Relaxed surfaces of SiMgAl2N4 (Pmn21)

Miller indices refer to the conventional cell with roughly a = 6.3 Å, b = 5.3 Å, c = 5.0 Å. A slab's termination, or an adsorbate's site, needn't be the most stable one. Unless it was free, the lattice is the bulk crystal's, which may come from another functional.

A (312) slab (28 Al, 14 Mg, 56 N and 14 Si atoms), relaxed in r2SCAN with the first 48 atoms held:
112
Lattice="9.6563 0 0 3.3146 11.2916 0 0 0 26.9783" pbc="T T F"
N 7.397 1.061 11.225
N 2.294 0.671 11.368
Al 6.724 7.518 11.351
Mg 4.887 10.038 11.509
N 10.196 2.892 11.607
N 3.096 4.69 11.707
Mg 9.194 9.3 11.782
Al 4.092 0.471 11.88
N 4.87 2.187 11.867
N 7.29 3.792 12.039
N 5.319 6.522 12.115
Al 11.75 11.076 12.134
Si 6.567 2.197 12.267
N 9.65 5.817 12.375
Si 1.321 1.605 12.486
Al 9.095 4.036 12.638
N 7.769 8.183 12.765
Al 3.781 3.348 12.892
N 2.666 7.794 12.909
Mg 1.944 5.869 13.05
N 10.568 10.014 13.147
N 0.154 0.521 13.247
Mg 6.251 5.131 13.323
Al 4.464 7.594 13.42
N 5.242 9.31 13.407
N 7.662 10.914 13.579
N 2.376 2.352 13.656
Al 8.807 6.906 13.674
Si 6.939 9.319 13.808
N 6.707 1.648 13.916
Si 11.35 8.727 14.026
Al 9.467 11.158 14.178
N 4.826 4.014 14.306
N 9.38 3.625 14.45
Al 4.153 10.471 14.432
Mg 8.657 1.7 14.59
N 7.625 5.845 14.688
N 10.182 7.643 14.788
Mg 3.308 0.962 14.863
N 2.3 5.14 14.948
Al 1.521 3.424 14.961
N 4.719 6.745 15.12
Al 5.864 2.737 15.215
N 12.404 9.475 15.196
Si 3.997 5.15 15.348
N 7.079 8.77 15.457
Si 8.407 4.558 15.567
Al 6.524 6.989 15.719
Mg 4.716 10.926 7.513
N 3.573 9.407 8.054
N 8.161 8.936 8.25
N 6.374 11.281 8.487
Mg 7.202 7.332 8.716
Mg 2.482 5.3 8.778
N 10.712 10.552 8.815
N 0.273 0.77 8.949
Al 9.793 8.989 8.945
Si 12.421 10.535 9.098
Si 7.181 10.006 9.192
N 2.528 3.048 9.273
Al 4.308 8.407 9.315
Al 2.1 1.235 9.481
N 10.374 5.231 9.695
N 5.25 4.866 9.804
Al 6.426 0.182 9.972
N 3.399 6.958 9.992
N 6.023 8.725 10.018
Mg 4.31 3.122 10.073
Mg 9.016 2.041 10.179
N 7.817 6.345 10.331
N 10.177 7.978 10.469
N 8.218 10.676 10.527
Al 1.642 3.935 10.622
Al 6.833 4.862 10.608
Si 9.557 6.318 10.677
N 2.95 9.878 10.778
Si 4.261 5.771 10.932
Al 11.951 8.125 11.088
N 5.221 11.08 15.801
Al 10.815 6.221 16.01
N 9.836 10.799 15.957
Mg 9.015 8.945 16.11
N 4.704 1.63 16.208
N 7.235 3.469 16.324
Mg 3.828 8.172 16.426
N 9.087 1.01 16.477
N 1.832 2.504 16.531
Al 11.598 10.62 16.518
N 9.372 5.391 16.787
Si 1.149 0.965 16.943
Al 6.285 9.934 16.861
Al 3.516 2.764 16.989
N 4.112 4.495 16.994
Si 5.573 0.415 17.207
Al 7.805 2.003 17.341
N 6.769 6.395 17.372
N 2.359 6.887 17.389
Mg 6.028 4.591 17.83
N 7.817 10.461 17.781
N 5.229 8.72 17.931
Al 8.485 6.586 17.984
N 9.613 8.148 17.989
Si 11.246 8.23 18.035
N 12.073 9.642 18.101
Al 3.592 5.803 18.186
N 6.554 1.233 18.282
N 1.453 0.388 18.47
Al 4.143 10.066 18.594
Si 5.99 7.274 18.693
Al 8.266 9.117 18.877
N 4.913 6.097 19.27
N 7.5 7.628 19.453

A (120) slab (20 Al, 10 Mg, 40 N and 10 Si atoms), relaxed in r2SCAN:
80
Lattice="4.9824 0 0 0 13.7271 0 0 0 26.0701" pbc="T T F"
N 3.241 12.046 7.255
N 0.622 13.651 7.362
Si 4.874 12.161 7.492
Al 2.41 13.629 7.514
N 3.118 3.629 7.797
Al 4.874 3.876 7.979
Mg 2.504 5.545 7.963
N 0.477 5.573 8.087
N 2.939 8.976 8.238
Mg 4.979 8.949 8.27
N 0.622 10.986 8.427
Al 2.527 10.714 8.47
N 3.089 0.963 8.815
Al 4.971 0.847 8.916
N 0.732 2.536 8.933
Si 2.486 2.631 9.013
Si 0.009 6.214 9.622
Al 2.515 8.001 9.73
N 3.24 6.255 9.758
N 0.625 7.821 9.864
N 3.087 11.422 10.193
Al 4.971 11.567 10.202
N 0.402 13.449 10.442
Mg 2.541 13.398 10.42
N 2.903 3.199 10.657
Mg 0.057 3.268 10.793
Al 2.499 5.06 10.991
N 0.616 5.234 10.96
Al 0.002 8.657 11.414
N 3.106 8.835 11.351
N 0.736 10.398 11.421
Si 2.486 10.441 11.529
Si 4.967 0.375 12.059
N 3.224 0.429 12.175
Al 2.494 2.161 12.198
N 0.61 1.984 12.29
Al 0.005 5.766 12.64
N 3.103 5.581 12.717
Mg 2.541 7.566 12.847
N 0.423 7.595 12.969
N 2.914 11.116 13.101
Mg 0.05 11.145 13.223
Al 2.496 12.946 13.43
N 0.612 13.13 13.354
N 3.101 3 13.78
Al 0.003 2.823 13.872
N 0.733 4.555 13.895
Si 2.476 4.61 14.011
Si 4.978 8.271 14.541
N 3.227 8.313 14.65
N 0.615 9.877 14.719
Al 2.493 10.055 14.656
N 3.107 13.477 15.11
Al 0.008 13.652 15.08
Mg 2.548 1.717 15.277
N 0.412 1.785 15.413
N 2.894 5.262 15.628
Mg 0.05 5.313 15.65
Al 2.479 7.145 15.868
N 0.596 7.29 15.877
N 3.116 10.891 16.206
Al 0.024 10.711 16.34
N 0.749 12.457 16.312
Si 2.5 12.498 16.448
N 3.224 2.448 17.137
Si 4.977 2.353 17.057
Al 2.479 4.138 17.154
N 0.598 4.022 17.255
N 3.113 7.726 17.643
Al 0.036 7.997 17.6
N 0.448 9.735 17.832
Mg 2.487 9.762 17.8
N 2.968 13.139 17.983
Al 2.383 1.108 18.091
Mg 0.013 13.167 18.107
N 0.627 1.356 18.273
Al 4.902 5.082 18.556
Si 2.383 6.551 18.578
N 3.113 5.061 18.708
N 0.75 6.665 18.815

A (212) slab (24 Al, 12 Mg, 48 N and 12 Si atoms), relaxed in r2SCAN with the first 36 atoms held:
96
Lattice="8.0516 0 0 -3.0831 11.357 0 0 0 25.1342" pbc="T T F"
N 3.769 4.405 10.546
N 4.752 7.141 10.626
N 2.55 1.539 10.834
N -1.992 9.862 10.89
Si 4.036 0.891 11.475
Al 5.262 3.676 11.502
Al -0.292 9.358 11.512
Mg -1.571 6.499 11.555
N 7.795 0.824 11.861
N 0.727 3.793 11.855
N 2.034 6.893 11.98
Al 1.236 1.998 12.118
Mg 2.455 4.883 12.148
Al 3.734 7.681 12.128
N 3.492 9.548 12.063
Si 4.979 10.457 12.133
N 0.686 10.757 12.383
N 4.752 2.137 12.463
N 6.059 4.858 12.727
N -0.533 7.892 12.671
Al -0.292 4.354 13.349
Si 0.953 7.244 13.312
Al 2.179 10.028 13.339
Mg 6.481 1.495 13.392
N 4.712 7.177 13.698
N -2.356 10.146 13.692
N 2.034 1.889 13.817
N 3.492 4.544 13.9
Al 3.734 2.676 13.965
Si 4.979 5.453 13.97
Al -1.847 8.351 13.955
Mg -0.628 11.236 13.985
N 0.686 5.753 14.22
N 1.669 8.49 14.3
N -0.533 2.888 14.508
N 2.976 11.211 14.564
N 5.776 0.871 7.36
N 0.919 7.8 7.42
Mg 1.236 5.687 8.006
Si 3.813 11.252 8.037
Al 1.325 2.094 8.099
N 3.195 2.214 8.146
Al 2.525 8.17 8.132
Al 4.177 0.6 8.2
N -0.06 10.594 8.197
Mg 5.269 3.242 8.282
Si -0.049 8.912 8.348
N 5.199 5.314 8.369
N -1.608 8.212 8.457
Al -1.535 6.461 8.693
N 3.67 9.603 8.651
N 0.116 0.815 8.752
N 1.096 3.695 8.975
N 2.658 6.579 9.074
Si 4.113 5.835 9.587
Al 5.196 8.749 9.632
Mg -1.312 11.288 9.629
Al 2.782 3.073 9.755
N -0.227 5.853 9.959
N 5.131 0.63 10.138
N 0.742 8.756 10.051
N 6.56 3.206 10.184
Si -0.025 4.118 10.242
Al 6.861 1.383 10.281
Al 1.264 7.031 10.316
Mg 2.326 9.998 10.354
Si 0.944 2.21 15.136
Al 2.134 4.998 15.12
Mg 3.4 7.869 15.159
Al 4.654 10.689 15.157
N 4.727 2.166 15.541
N 5.658 5.091 15.578
N -1.093 8.368 15.691
Al 6.252 3.31 15.844
Al 0.608 9.033 15.784
N 0.409 10.928 15.763
Si 5.009 0.436 15.862
N 0.685 0.747 16.034
N 1.709 3.437 16.205
N 4.36 9.24 16.287
N 2.981 6.132 16.391
Mg -0.893 6.455 16.399
Mg 3.54 2.974 16.882
Al 4.708 5.998 16.876
Al -1.075 11.082 16.853
Si -2.217 8.705 17.139
Si 1.753 6.827 17.34
N 1.666 8.475 17.28
N 5.709 0.113 17.38
Al 0.404 4.068 17.41
Al 2.98 9.726 17.359
N 6.998 3.09 17.497
Mg 7.379 1.131 17.639
N 0.555 5.806 17.723
N 5.646 7.14 17.744
N -1.739 10.036 18.063

A (012) slab (20 Al, 10 Mg, 40 N and 10 Si atoms), relaxed in r2SCAN with the first 30 atoms held:
80
Lattice="6.3249 0 0 0 11.768 0 0 0 25.4197" pbc="T T F"
Si 0 3.958 10.759
Mg 3.162 4.069 10.777
Al 1.59 9.107 11.119
Al 4.735 9.107 11.119
N 3.162 10.202 11.067
N 0 10.04 11.489
N 1.402 3.47 11.674
N 4.923 3.47 11.674
Al 1.573 1.605 11.875
Al 4.752 1.605 11.875
Si 3.162 6.741 12.208
Mg 0 6.684 12.305
N 1.76 7.756 12.421
N 4.565 7.756 12.421
N 0 0.862 12.682
N 3.162 1.29 12.828
Si 0 10.896 13.016
Mg 3.162 11.008 13.034
N 3.162 5.373 13.324
Al 1.59 4.278 13.376
Al 4.735 4.278 13.376
N 0 5.21 13.746
N 1.402 10.409 13.931
N 4.923 10.409 13.931
Al 1.573 8.543 14.132
Al 4.752 8.543 14.132
Si 3.162 1.912 14.465
Mg 0 1.855 14.562
N 1.76 2.926 14.678
N 4.565 2.926 14.678
N 0.759 1.225 7.335
N 5.566 1.225 7.335
Al 1.506 11.357 7.397
Al 4.819 11.357 7.397
Mg 0 4.624 7.83
N 1.734 5.534 7.937
N 4.591 5.534 7.937
N 0 10.32 7.895
Si 3.162 4.72 8.002
N 3.162 11.003 8.228
Mg 3.162 8.95 8.535
N 3.162 3.113 8.638
Al 1.508 2.154 8.785
Al 4.817 2.154 8.785
Si 0 8.91 8.763
N 0 3.133 9.238
N 1.426 8.286 9.353
N 4.899 8.286 9.353
Al 1.566 6.374 9.581
Al 4.759 6.374 9.581
Si 3.162 11.603 9.977
N 1.765 0.82 10.141
N 4.56 0.82 10.141
Mg 0 11.638 10.221
N 0 5.71 10.408
N 3.162 6.13 10.529
N 0 7.743 14.783
N 3.162 8.252 15.037
Si 0 6.073 15.265
Mg 3.162 6.222 15.359
N 3.162 0.502 15.561
Al 1.59 11.14 15.671
Al 4.735 11.14 15.671
N 0 0.369 15.959
N 1.402 5.563 16.181
N 4.923 5.563 16.181
Al 1.629 3.706 16.456
Al 4.696 3.706 16.456
Si 3.162 8.894 16.746
N 1.755 9.848 16.923
N 4.57 9.848 16.923
N 0 2.945 17.042
N 3.162 3.245 17.332
Si 0 1.319 17.395
Mg 3.162 1.299 17.49
Al 1.507 6.686 17.675
Al 4.818 6.686 17.675
N 3.162 7.417 17.692
Mg 0 9.22 17.677
N 0 7.319 18.329

A (310) slab (24 Al, 12 Mg, 48 N and 12 Si atoms), relaxed in r2SCAN with the first 36 atoms held:
96
Lattice="4.9824 0 0 0 17.1972 0 0 0 26.4829" pbc="T T F"
N 0.728 10.069 11.081
Si 2.475 10.19 11.129
Al 4.981 14.971 11.31
N 3.097 14.892 11.481
Al 2.49 7.19 11.633
N 0.606 7.131 11.812
N 2.906 11.782 11.759
Mg 0.047 11.878 11.796
Mg 2.538 4.157 12.143
N 3.097 8.903 12.128
N 0.415 4.252 12.181
Al 4.981 8.845 12.306
N 0.606 1.142 12.459
Al 2.49 1.063 12.63
Si 4.966 5.844 12.811
N 3.22 5.965 12.859
N 0.728 15.026 13.042
Si 2.475 15.147 13.089
Al 4.981 2.731 13.271
N 3.097 2.652 13.441
Al 2.49 12.147 13.594
N 2.906 16.739 13.719
N 0.606 12.088 13.772
Mg 0.047 16.835 13.757
Mg 2.538 9.114 14.104
N 0.415 9.209 14.142
N 3.097 13.86 14.088
Al 4.981 13.802 14.267
N 0.606 6.099 14.42
Al 2.49 6.02 14.59
Si 4.966 10.801 14.771
N 3.22 10.922 14.819
N 0.728 2.786 15.002
Si 2.475 2.907 15.05
Al 4.981 7.688 15.231
N 3.097 7.609 15.402
N 0.731 0.23 7.224
Si 2.32 0.384 7.567
N 2.976 1.863 7.917
Mg 0 1.974 7.861
N 0.602 14.417 7.904
Al 2.371 14.512 7.993
N 3.111 16.173 8.13
Mg 2.473 11.42 8.28
N 0.459 11.547 8.347
Al 0.007 16.12 8.287
N 0.623 8.439 8.518
Al 2.321 8.375 8.92
Si 0.017 13.088 8.867
N 3.224 13.225 8.932
N 0.72 5.086 9.15
Al 0.037 10.003 9.259
Si 2.298 5.269 9.495
N 3.124 9.918 9.504
Mg 0.016 6.932 9.65
Al 2.484 2.248 9.656
N 2.932 6.813 9.784
N 0.608 2.188 9.851
N 3.128 3.961 10.142
Mg 2.544 16.415 10.233
N 0.396 16.501 10.2
Al 0.015 3.887 10.335
N 0.6 13.411 10.516
Al 2.471 13.287 10.693
Si 4.966 0.888 10.84
N 3.218 1.037 10.908
Al 2.491 17.098 15.54
N 2.89 4.5 15.688
Mg 0.036 4.585 15.651
N 0.604 17.034 15.726
N 3.083 1.621 16.073
Mg 2.525 14.007 16.119
N 0.444 14.177 16.075
Al 4.962 1.525 16.175
N 0.635 11.074 16.398
Al 2.533 11.007 16.65
Si 4.97 15.723 16.727
N 3.228 15.854 16.74
N 0.742 7.759 16.989
Si 2.517 7.924 17.047
Al 4.839 12.651 16.968
N 3.129 12.581 17.376
Al 2.5 4.893 17.579
N 2.952 9.459 17.574
Mg 4.969 9.588 17.628
N 0.622 4.789 17.742
Al 4.868 6.471 17.914
N 3.1 6.579 17.997
N 0.422 1.889 18.076
Mg 2.494 1.821 18.213
N 0.633 15.983 18.315
Si 4.774 3.442 18.353
Al 2.426 16.135 18.379
N 3.203 3.625 18.683
Al 4.815 0.289 18.945
N 3.101 0.258 19.344

A (310) slab (24 Al, 12 Mg, 48 N and 12 Si atoms), relaxed in r2SCAN with the first 37 atoms held:
96
Lattice="4.9824 0 0 0 17.1972 0 0 0 26.2462" pbc="T T F"
Mg 2.538 9.114 11.081
N 0.415 9.209 11.119
N 3.097 13.86 11.065
Al 4.981 13.802 11.244
N 0.606 6.099 11.397
Al 2.49 6.02 11.567
Si 4.966 10.801 11.749
N 3.22 10.922 11.796
N 0.728 2.786 11.979
Si 2.475 2.907 12.027
Al 4.981 7.688 12.208
N 3.097 7.609 12.379
Al 2.49 17.104 12.532
N 2.906 4.499 12.657
Mg 0.047 4.594 12.695
N 0.606 17.045 12.71
N 3.097 1.62 13.026
Mg 2.538 14.071 13.042
N 0.415 14.166 13.079
Al 4.981 1.561 13.205
N 0.606 11.056 13.357
Al 2.49 10.977 13.528
Si 4.966 15.758 13.709
N 3.22 15.879 13.757
N 0.728 7.743 13.94
Si 2.475 7.864 13.988
Al 4.981 12.645 14.169
N 3.097 12.566 14.339
Al 2.49 4.863 14.492
N 2.906 9.456 14.617
N 0.606 4.804 14.671
Mg 0.047 9.551 14.655
Mg 2.538 1.83 15.002
N 0.415 1.926 15.04
N 3.097 6.577 14.987
Al 4.981 6.518 15.165
N 0.606 16.013 15.318
Mg 2.461 16.488 7.199
N 0.455 16.492 7.262
N 0.622 13.388 7.466
N 3.228 1 7.918
Al 2.321 13.338 7.877
Si 4.82 0.6 8.063
N 0.719 10.076 8.123
Al 0.024 14.931 8.2
Si 2.292 10.25 8.441
N 3.109 14.906 8.432
Mg 0.01 11.893 8.614
N 0.62 7.119 8.797
N 2.935 11.783 8.758
Al 2.388 7.217 8.866
N 3.127 8.894 9.032
Mg 2.503 4.095 9.126
N 0.476 4.244 9.221
Al 0.021 8.808 9.218
N 0.631 1.189 9.443
Al 2.501 1.09 9.602
Si 0.033 5.784 9.75
N 3.24 5.932 9.801
N 0.726 15.033 10.031
Si 2.465 15.17 10.067
Al 0.006 2.786 10.229
N 3.109 2.656 10.425
Al 2.468 12.173 10.63
N 0.596 12.079 10.736
N 2.912 16.746 10.7
Mg 0.058 16.835 10.754
Al 2.485 15.951 15.469
Si 4.952 3.508 15.665
N 3.22 3.636 15.696
N 0.745 12.683 15.89
Si 2.492 12.824 15.962
Al 4.971 0.415 16.129
N 3.092 0.295 16.288
Al 2.512 9.85 16.523
N 2.911 14.406 16.55
Mg 0.032 14.48 16.633
N 0.636 9.787 16.729
Al 4.888 11.464 16.924
N 3.11 11.553 16.948
N 0.458 6.9 17.011
Mg 2.515 6.758 17.126
N 0.633 3.779 17.288
Si 4.789 8.427 17.322
Al 2.531 3.693 17.533
N 3.212 8.59 17.619
N 0.738 0.476 17.889
Si 2.512 0.618 17.946
Al 4.824 5.324 17.875
N 3.122 5.261 18.263
Al 2.347 14.95 18.267
N 2.962 2.159 18.455
Mg 4.974 2.268 18.535
N 0.621 14.662 18.56
Al 4.908 16.28 18.793
N 3.127 16.464 18.89
